Relaxed structures from a DFT study of H on N's site at the threading mixed (a+c) dislocation in GaN (P63mc)

They can include metastable forms and reference structures, such as a clean host or a free molecule. Learned potentials proposed many of the starting structures, and made any amorphous part.

The defect in the dipole's cell (Ga336HN335), relaxed in r2SCAN:
672
Lattice="19.2073 -19.3712 2.4399 18.9034 19.3712 -3.2153 0 0 10.3674" pbc="T T T"
N 21.731 9.204 -1.762
N 16.991 11.983 -1.781
N 23.366 11.983 -1.77
N 20.207 11.97 -1.707
N 18.822 14.747 -1.563
N 21.979 14.749 -1.587
N 15.599 14.83 -1.592
Ga 28.05 7.439 -1.524
Ga 13.721 10.086 -1.504
Ga 15.316 7.261 -1.358
Ga 26.466 10.152 -1.372
N 20.675 17.53 -1.365
N 17.506 17.571 -1.329
Ga 26.624 4.706 -1.164
Ga 24.925 7.413 -1.214
Ga 16.926 10.098 -1.221
Ga 23.322 10.146 -1.167
Ga 15.403 12.929 -1.17
Ga 24.965 12.905 -1.167
Ga 18.563 7.335 -1.127
Ga 21.77 7.377 -1.086
Ga 20.143 10.117 -1.115
Ga 23.507 4.643 -0.971
Ga 18.625 12.878 -1.046
Ga 21.813 12.894 -1.047
Ga 28.59 2.073 -0.859
Ga 20.335 4.603 -0.931
Ga 17.312 15.698 -0.859
Ga 20.441 15.667 -0.864
Ga 25.43 1.922 -0.768
Ga 19.127 1.817 -0.655
Ga 22.28 1.863 -0.685
Ga 35.361 0.976 -0.576
Ga 32.209 1.225 -0.606
Ga 19.14 18.455 -0.633
N 32.578 4.775 -0.378
N 7.092 4.635 -0.269
Ga 12.853 0.532 -0.13
Ga 34.173 3.771 -0.104
N 10.367 4.57 -0.1
N 8.867 7.386 -0.058
Ga 9.895 0.836 0.041
Ga 3.594 0.916 0.089
Ga 6.753 0.908 0.062
N 10.525 10.19 0.115
N 29.558 4.797 0.24
N 12.131 7.309 0.24
Ga 16.776 -3.807 0.292
Ga 5.457 3.691 0.281
Ga 8.667 3.659 0.344
N 13.739 4.392 0.42
N 27.987 7.465 0.416
Ga 7.213 6.463 0.458
N 13.762 10.133 0.461
Ga 11.939 3.566 0.568
N 15.347 7.258 0.612
N 26.419 10.177 0.571
N 12.206 -4.782 0.719
Ga 31.192 4.085 0.703
Ga 10.434 6.406 0.653
N 24.899 7.412 0.731
N 16.945 10.105 0.743
Ga 15.396 -6.597 0.817
N 26.594 4.688 0.777
N 18.578 7.318 0.835
N 20.137 10.124 0.841
N 23.296 10.159 0.783
N 24.917 12.94 0.781
N 15.431 12.961 0.788
N 10.652 -7.448 0.879
Ga 31.282 -6.715 0.937
N 17.128 4.491 0.92
Ga 29.613 6.6 0.867
N 21.768 7.369 0.867
Ga 12.095 9.192 0.893
N 18.614 12.908 0.912
N 21.782 12.921 0.906
N 20.357 4.574 1.028
N 23.514 4.624 0.979
Ga 13.686 6.274 1.038
N 33.546 -1.644 1.141
N 28.639 2.01 1.092
Ga 28.03 9.265 1.053
Ga 13.746 12.014 1.14
N 17.231 15.727 1.089
N 20.39 15.703 1.087
N 7.569 -7.398 1.241
Ga 13.846 -4.069 1.174
N 25.458 1.892 1.187
Ga 15.309 9.14 1.232
Ga 12.284 -6.594 1.327
N 9.242 -4.676 1.272
N 30.301 -0.528 1.347
N 32.253 1.313 1.337
N 16 1.636 1.335
N 19.151 1.775 1.303
N 22.306 1.834 1.271
Ga 26.511 6.526 1.292
Ga 24.896 9.239 1.341
N 19.092 18.492 1.32
N 27.286 -0.795 1.446
N 35.387 1.046 1.385
Ga 28.197 3.835 1.364
Ga 16.969 6.38 1.414
Ga 18.539 9.18 1.438
Ga 16.986 11.952 1.442
Ga 10.702 -9.251 1.492
N 6.193 -4.618 1.518
N 24.183 -0.917 1.528
Ga 20.202 6.438 1.546
Ga 23.379 6.474 1.504
Ga 21.739 9.213 1.47
Ga 20.2 11.96 1.521
Ga 23.371 11.98 1.465
N 11.21 -1.993 1.563
N 21.043 -0.967 1.603
Ga 15.588 3.508 1.57
Ga 25.128 3.74 1.633
Ga 21.961 14.736 1.646
N 29.208 -3.449 1.666
Ga 33.596 -3.403 1.746
N 8.079 -1.856 1.699
N 14.757 -1.37 1.688
N 17.881 -1.06 1.69
Ga 18.805 3.643 1.724
Ga 21.991 3.693 1.733
Ga 18.796 14.733 1.667
Ga 15.615 14.76 1.659
Ga 9.18 -6.514 1.783
Ga 10.844 -3.831 1.85
N 26.115 -3.667 1.817
N 4.929 -1.838 1.795
N 12.831 0.564 1.799
N 34.149 3.857 1.831
N 22.965 -3.714 1.859
Ga 35.219 -0.806 1.855
Ga 32.099 -0.599 1.92
Ga 27.115 1.06 1.89
Ga 17.493 17.539 1.903
Ga 20.653 17.511 1.865
N 19.837 -3.756 1.972
N 3.619 0.939 2.043
N 6.776 0.935 2.015
N 9.908 0.878 1.992
Ga 20.785 0.906 2.03
Ga 23.942 0.953 1.967
Ga 30.348 1.451 1.968
N 23.083 -14.731 2.138
N 21.607 -6.499 2.14
N 24.797 -6.473 2.093
Ga 7.794 -3.715 2.15
Ga 28.96 -1.64 2.123
Ga 17.656 0.826 2.077
N 19.914 -14.728 2.21
N 24.833 -11.977 2.247
N 23.265 -9.238 2.23
N 28.051 -6.413 2.225
N 16.754 -3.889 2.227
Ga 25.826 -1.783 2.226
Ga 14.653 0.572 2.237
Ga 33.852 2.008 2.157
N 5.483 3.715 2.238
N 21.635 -11.99 2.266
N 20.09 -9.26 2.338
N 26.486 -9.207 2.291
N 18.465 -6.549 2.343
Ga 4.677 -3.698 2.291
Ga 22.674 -1.843 2.301
N 8.697 3.695 2.307
N 16.791 -14.67 2.4
N 18.479 -11.981 2.431
Ga 19.528 -1.89 2.394
Ga 12.883 -1.409 2.4
Ga 9.722 -1.008 2.394
N 7.238 6.482 2.417
Ga 27.848 -4.476 2.522
Ga 16.38 -2.044 2.51
Ga 3.388 -0.926 2.536
Ga 6.549 -0.934 2.476
N 11.971 3.593 2.526
N 31.074 3.761 2.513
Ga 19.636 -18.452 2.58
N 16.938 -9.267 2.605
Ga 21.45 -4.633 2.63
Ga 24.596 -4.59 2.558
N 10.47 6.424 2.619
Ga 21.491 -15.687 2.749
N 15.342 -11.946 2.749
Ga 11.572 1.695 2.719
Ga 5.234 1.847 2.737
Ga 8.4 1.814 2.74
Ga 23.225 -7.38 2.791
Ga 26.437 -7.321 2.83
N 15.338 -6.568 2.755
N 31.395 -6.378 2.789
Ga 18.368 -4.695 2.824
Ga 2.072 1.846 2.773
N 29.553 6.534 2.804
Ga 18.351 -15.678 2.864
Ga 20.069 -12.925 2.946
Ga 23.229 -12.913 2.855
Ga 21.695 -10.162 2.92
Ga 24.873 -10.129 2.889
Ga 20.079 -7.422 2.918
Ga 32.678 4.679 2.869
N 12.134 9.184 2.867
Ga 28.079 -10.12 3.033
N 13.792 -9.249 3.001
N 13.725 -3.781 2.991
Ga 7.11 4.609 2.953
N 13.744 6.284 3.016
N 27.981 9.235 2.993
Ga 18.552 -10.174 3.107
Ga 10.368 4.525 3.112
N 13.857 11.95 3.111
Ga 16.943 -12.897 3.181
N 12.211 -11.903 3.19
Ga 16.965 -7.451 3.216
Ga 29.691 -7.257 3.16
N 26.457 6.481 3.235
Ga 8.853 7.373 3.156
N 15.355 9.123 3.203
N 12.221 -6.534 3.266
Ga 15.312 -4.731 3.311
N 28.104 3.74 3.303
N 24.869 9.222 3.287
Ga 10.493 10.183 3.314
Ga 15.417 -10.153 3.439
N 10.646 -9.215 3.433
N 16.998 6.358 3.379
Ga 12.087 7.284 3.447
N 18.558 9.174 3.398
N 21.734 9.203 3.422
N 17.025 11.962 3.406
N 23.37 11.982 3.414
N 15.539 3.512 3.513
Ga 29.703 4.738 3.488
N 20.193 6.415 3.503
N 23.347 6.444 3.453
N 20.218 11.966 3.477
Ga 13.838 -12.81 3.591
N 33.275 -3.517 3.59
N 25.064 3.69 3.579
N 18.851 14.75 3.622
N 21.989 14.75 3.597
N 15.737 14.803 3.586
Ga 13.844 -7.455 3.66
N 9.118 -6.47 3.725
N 18.768 3.611 3.683
N 21.943 3.652 3.687
Ga 13.765 4.404 3.651
Ga 28.05 7.439 3.66
Ga 13.731 10.089 3.686
N 10.745 -3.744 3.784
N 35.173 -0.804 3.804
N 27.05 1.015 3.849
Ga 15.319 7.255 3.827
Ga 26.467 10.152 3.811
N 20.68 17.532 3.82
Ga 12.273 -10.117 3.861
N 32.113 -0.616 3.854
N 23.878 0.903 3.923
N 30.294 1.329 3.91
N 17.517 17.565 3.859
Ga 12.358 -4.736 3.965
N 17.607 0.783 4.026
N 20.731 0.856 3.983
Ga 26.624 4.707 4.021
Ga 24.925 7.413 3.97
Ga 16.934 10.088 3.963
Ga 23.323 10.145 4.017
Ga 15.434 12.919 4.004
Ga 24.968 12.906 4.017
Ga 10.72 -7.427 4.125
N 7.724 -3.663 4.094
N 28.861 -1.646 4.079
N 33.852 2.07 4.107
Ga 17.089 4.538 4.135
Ga 18.566 7.33 4.058
Ga 21.771 7.376 4.098
Ga 20.146 10.115 4.069
Ga 18.637 12.881 4.136
Ga 21.818 12.895 4.137
Ga 31.492 -4.107 4.207
N 4.62 -3.655 4.24
N 25.758 -1.835 4.183
N 14.613 0.543 4.17
Ga 23.507 4.644 4.213
N 19.472 -1.947 4.348
N 22.613 -1.896 4.254
N 12.826 -1.332 4.335
Ga 28.59 2.074 4.325
Ga 20.336 4.602 4.253
Ga 17.316 15.686 4.339
Ga 20.45 15.666 4.32
Ga 33.544 -1.677 4.416
N 9.662 -0.954 4.352
N 6.49 -0.886 4.431
Ga 25.428 1.926 4.417
N 19.658 -18.423 4.537
Ga 7.597 -7.397 4.483
Ga 9.274 -4.701 4.517
N 24.549 -4.637 4.513
N 27.749 -4.555 4.503
N 16.374 -2.125 4.459
N 3.336 -0.884 4.489
Ga 19.128 1.816 4.529
Ga 22.28 1.863 4.499
N 21.391 -4.68 4.58
Ga 30.294 -0.544 4.605
Ga 35.369 0.987 4.622
Ga 32.2 1.237 4.579
Ga 15.98 1.709 4.558
Ga 19.139 18.453 4.552
N 21.508 -15.666 4.702
N 23.201 -7.402 4.746
Ga 27.264 -0.762 4.686
N 11.508 1.782 4.677
N 2.023 1.884 4.726
N 5.189 1.886 4.691
N 8.361 1.863 4.696
N 18.357 -15.643 4.813
N 23.238 -12.898 4.809
N 24.88 -10.13 4.847
N 26.444 -7.351 4.795
N 18.285 -4.756 4.767
Ga 6.188 -4.632 4.755
Ga 11.158 -2.081 4.797
Ga 21.023 -0.929 4.831
Ga 24.164 -0.885 4.758
N 32.577 4.775 4.805
N 20.061 -12.91 4.895
N 21.679 -10.163 4.87
N 20.031 -7.445 4.865
Ga 29.264 -3.428 4.897
Ga 8.05 -1.889 4.926
Ga 14.729 -1.291 4.927
Ga 17.863 -1 4.914
N 7.09 4.63 4.914
N 28.114 -10.117 4.997
Ga 26.109 -3.626 5.027
Ga 4.904 -1.859 5.024
N 16.914 -12.873 5.122
N 18.515 -10.175 5.051
N 29.767 -7.277 5.125
Ga 22.95 -3.681 5.087
Ga 12.853 0.531 5.054
Ga 34.173 3.773 5.08
N 10.367 4.567 5.083
N 8.861 7.373 5.122
N 16.894 -7.484 5.158
N 15.19 -4.825 5.247
Ga 19.828 -3.717 5.206
Ga 9.896 0.836 5.225
Ga 6.753 0.908 5.245
Ga 18.124 -17.497 5.293
Ga 24.784 -6.435 5.316
Ga 3.595 0.916 5.273
N 10.506 10.155 5.287
Ga 19.967 -14.758 5.446
Ga 23.118 -14.755 5.368
N 15.36 -10.171 5.38
Ga 21.608 -6.471 5.371
Ga 28.023 -6.358 5.429
N 29.557 4.792 5.426
N 12.129 7.308 5.423
N 13.77 -12.85 5.53
Ga 21.665 -11.997 5.5
Ga 24.842 -11.981 5.473
Ga 23.271 -9.223 5.459
Ga 26.471 -9.191 5.51
Ga 16.778 -3.807 5.475
Ga 5.456 3.689 5.464
Ga 8.666 3.658 5.528
Ga 16.864 -14.716 5.641
Ga 20.116 -9.249 5.575
N 13.767 -7.491 5.599
Ga 18.487 -6.52 5.583
N 13.74 4.392 5.604
Ga 7.209 6.456 5.64
N 27.987 7.464 5.6
Ga 18.53 -11.996 5.67
N 13.736 10.162 5.659
N 12.21 -10.146 5.8
Ga 16.986 -9.277 5.847
Ga 11.939 3.565 5.752
Ga 10.433 6.402 5.835
N 15.342 7.267 5.798
N 26.419 10.176 5.755
N 12.207 -4.782 5.902
Ga 31.192 4.083 5.888
N 24.9 7.41 5.915
N 16.939 10.109 5.928
Ga 15.407 -11.981 5.991
Ga 15.397 -6.597 6
Ga 31.453 -6.491 6.02
N 26.598 4.682 5.962
N 18.577 7.321 6.02
N 20.135 10.123 6.025
N 23.295 10.158 5.967
N 24.916 12.94 5.965
N 15.395 12.959 5.969
N 10.653 -7.447 6.063
N 31.951 -4.572 6.054
N 17.127 4.495 6.104
Ga 29.612 6.597 6.051
N 21.768 7.368 6.051
Ga 12.088 9.188 6.073
N 18.605 12.904 6.096
N 21.779 12.92 6.09
Ga 13.849 -9.28 6.246
N 20.358 4.575 6.212
N 23.517 4.62 6.163
Ga 13.685 6.276 6.22
Ga 28.03 9.264 6.237
N 33.567 -1.688 6.342
N 28.647 1.993 6.278
Ga 13.687 12.065 6.319
N 17.23 15.716 6.296
N 20.389 15.701 6.274
Ga 12.279 -11.942 6.433
N 7.57 -7.398 6.425
Ga 13.847 -4.069 6.357
N 25.467 1.88 6.374
Ga 15.297 9.157 6.407
Ga 12.284 -6.593 6.511
N 9.244 -4.676 6.456
N 30.317 -0.578 6.531
N 32.25 1.293 6.52
N 16 1.637 6.518
N 19.151 1.776 6.487
N 22.308 1.832 6.455
Ga 28.2 3.823 6.55
Ga 26.511 6.522 6.476
Ga 24.896 9.238 6.524
N 19.089 18.491 6.505
N 27.303 -0.833 6.634
N 35.386 1.025 6.576
Ga 16.966 6.385 6.597
Ga 18.533 9.184 6.62
Ga 16.961 11.965 6.616
Ga 23.369 11.979 6.648
Ga 10.703 -9.25 6.676
N 6.197 -4.617 6.701
N 11.211 -1.993 6.746
N 24.187 -0.92 6.713
Ga 20.201 6.439 6.73
Ga 23.38 6.472 6.687
Ga 21.738 9.212 6.653
Ga 20.192 11.96 6.702
Ga 33.441 -3.589 6.794
N 21.044 -0.967 6.786
Ga 15.587 3.51 6.752
Ga 25.132 3.733 6.818
Ga 18.787 14.73 6.844
Ga 21.959 14.735 6.828
Ga 15.524 14.809 6.78
N 29.267 -3.562 6.924
N 8.081 -1.856 6.882
N 14.757 -1.37 6.872
N 17.881 -1.06 6.874
Ga 18.804 3.644 6.908
Ga 21.992 3.693 6.917
Ga 9.181 -6.514 6.966
Ga 10.845 -3.831 7.033
N 22.967 -3.714 7.041
N 26.118 -3.672 6.989
N 4.932 -1.837 6.979
N 12.832 0.564 6.982
N 34.148 3.849 7.013
Ga 20.649 17.509 7.046
Ga 35.201 -0.848 7.052
Ga 32.123 -0.632 7.105
Ga 27.125 1.041 7.074
Ga 17.479 17.535 7.073
N 18.076 -17.458 7.245
N 19.838 -3.755 7.156
N 3.619 0.939 7.227
N 6.776 0.936 7.199
N 9.909 0.878 7.176
Ga 20.786 0.906 7.214
Ga 23.943 0.95 7.152
Ga 30.356 1.428 7.156
N 23.082 -14.733 7.322
N 21.605 -6.499 7.323
N 24.791 -6.474 7.276
Ga 7.797 -3.715 7.333
Ga 28.963 -1.664 7.308
Ga 17.656 0.826 7.26
Ga 33.852 1.996 7.338
N 19.915 -14.728 7.394
N 21.634 -11.991 7.45
N 24.83 -11.981 7.43
N 23.262 -9.24 7.413
N 28.028 -6.439 7.398
N 16.754 -3.889 7.411
Ga 25.82 -1.789 7.415
Ga 14.653 0.572 7.421
N 5.482 3.714 7.422
N 20.089 -9.26 7.522
N 26.477 -9.219 7.472
N 18.464 -6.549 7.526
Ga 4.682 -3.697 7.475
Ga 22.673 -1.843 7.485
N 8.697 3.694 7.49
N 16.792 -14.67 7.584
N 18.478 -11.981 7.614
Ga 19.528 -1.89 7.578
Ga 12.883 -1.409 7.584
Ga 9.723 -1.008 7.577
N 7.233 6.477 7.6
Ga 24.587 -4.593 7.739
Ga 27.755 -4.52 7.722
Ga 30.9 -4.423 7.715
Ga 16.38 -2.043 7.694
Ga 3.39 -0.925 7.72
Ga 6.55 -0.934 7.66
N 11.972 3.594 7.71
N 31.076 3.758 7.697
Ga 19.639 -18.451 7.766
N 16.937 -9.267 7.789
Ga 21.449 -4.633 7.813
N 10.468 6.422 7.802
Ga 21.491 -15.688 7.933
N 15.342 -11.946 7.932
N 15.338 -6.568 7.939
Ga 11.572 1.695 7.903
Ga 5.234 1.847 7.921
Ga 8.4 1.813 7.924
Ga 18.352 -15.676 8.05
Ga 23.226 -12.915 8.038
Ga 23.219 -7.382 7.975
Ga 26.416 -7.339 8.011
N 31.264 -6.424 7.956
Ga 18.368 -4.694 8.008
Ga 2.071 1.845 7.957
N 29.552 6.533 7.988
Ga 20.068 -12.925 8.13
Ga 21.692 -10.163 8.103
Ga 24.865 -10.136 8.072
Ga 20.078 -7.422 8.102
Ga 7.108 4.606 8.137
Ga 32.68 4.676 8.053
N 12.123 9.182 8.051
Ga 28.065 -10.142 8.206
N 13.791 -9.249 8.185
N 13.725 -3.781 8.175
N 13.743 6.286 8.199
N 27.981 9.234 8.177
Ga 18.551 -10.174 8.291
Ga 29.634 -7.34 8.309
Ga 10.368 4.523 8.296
Ga 8.846 7.36 8.343
N 13.779 12.018 8.297
Ga 16.943 -12.896 8.366
N 12.21 -11.904 8.374
Ga 16.965 -7.451 8.399
N 12.22 -6.534 8.45
N 26.457 6.481 8.419
N 15.346 9.141 8.379
Ga 15.312 -4.731 8.495
N 28.104 3.737 8.487
N 24.868 9.223 8.47
Ga 10.459 10.131 8.516
Ga 15.417 -10.153 8.623
N 10.645 -9.215 8.617
N 16.994 6.365 8.562
N 23.346 6.444 8.637
Ga 12.085 7.277 8.633
N 18.549 9.183 8.581
N 33.253 -3.515 8.704
N 15.539 3.514 8.696
Ga 29.704 4.736 8.67
N 20.191 6.418 8.686
Ga 13.838 -12.81 8.775
Ga 13.843 -7.456 8.844
N 25.065 3.687 8.763
Ga 13.765 4.404 8.835
N 9.118 -6.47 8.909
N 18.766 3.613 8.866
N 21.942 3.653 8.87
Ga 12.273 -10.118 9.045
N 10.745 -3.744 8.968
N 35.155 -0.81 8.999
N 32.112 -0.615 9.042
N 27.053 1.004 9.028
Ga 12.358 -4.736 9.149
N 23.878 0.9 9.107
N 30.29 1.323 9.091
N 17.607 0.783 9.21
N 20.73 0.857 9.166
Ga 10.72 -7.427 9.308
N 7.724 -3.663 9.278
N 28.879 -1.67 9.25
N 33.851 2.073 9.287
Ga 17.087 4.541 9.318
H 30.541 -3.987 9.372
N 4.62 -3.655 9.425
N 22.613 -1.897 9.438
N 25.761 -1.843 9.369
N 14.613 0.544 9.353
N 19.471 -1.947 9.531
Ga 33.503 -1.78 9.518
N 12.825 -1.331 9.518
N 9.661 -0.953 9.536
N 16.374 -2.124 9.643
N 6.489 -0.886 9.614
N 19.659 -18.424 9.721
Ga 7.596 -7.398 9.667
Ga 9.274 -4.701 9.701
N 24.535 -4.642 9.694
N 27.705 -4.59 9.674
N 3.334 -0.884 9.673
Ga 15.98 1.71 9.742
N 21.386 -4.681 9.763
Ga 30.3 -0.545 9.789
N 21.508 -15.667 9.886
N 23.195 -7.406 9.93
Ga 6.187 -4.632 9.939
Ga 24.165 -0.887 9.945
Ga 27.268 -0.767 9.875
N 11.508 1.783 9.861
N 2.023 1.884 9.91
N 5.189 1.887 9.875
N 8.36 1.864 9.88
N 18.356 -15.648 9.997
N 23.236 -12.9 9.992
N 24.873 -10.135 10.03
N 20.028 -7.446 10.049
N 26.428 -7.363 9.979
N 18.283 -4.756 9.951
Ga 11.158 -2.081 9.981
Ga 21.022 -0.929 10.015
N 20.059 -12.912 10.079
N 21.676 -10.165 10.054
Ga 8.049 -1.889 10.11
Ga 14.729 -1.29 10.111
Ga 17.863 -1 10.098
N 18.514 -10.177 10.235
N 28.095 -10.136 10.176
Ga 26.083 -3.634 10.235
Ga 29.125 -3.398 10.179
Ga 4.902 -1.859 10.208
N 16.913 -12.876 10.306
N 16.892 -7.485 10.341
N 29.704 -7.326 10.308
Ga 22.942 -3.682 10.274
N 15.189 -4.825 10.431
Ga 19.825 -3.717 10.391
Ga 18.119 -17.506 10.477
Ga 24.774 -6.44 10.503
Ga 19.965 -14.761 10.629
Ga 23.117 -14.757 10.552
N 15.36 -10.172 10.563
Ga 23.267 -9.226 10.644
Ga 21.604 -6.472 10.556
Ga 27.989 -6.368 10.632
N 13.771 -12.852 10.714
Ga 21.663 -11.999 10.684
Ga 24.838 -11.985 10.657
Ga 26.46 -9.199 10.698
Ga 16.863 -14.72 10.824
Ga 20.114 -9.25 10.759
N 13.766 -7.492 10.783
Ga 18.485 -6.52 10.767
Ga 18.528 -11.998 10.854
N 12.21 -10.147 10.983
Ga 16.985 -9.278 11.031
Ga 15.407 -11.982 11.174
Ga 13.849 -9.28 11.429
Ga 12.279 -11.943 11.617
N 18.074 -17.459 12.429
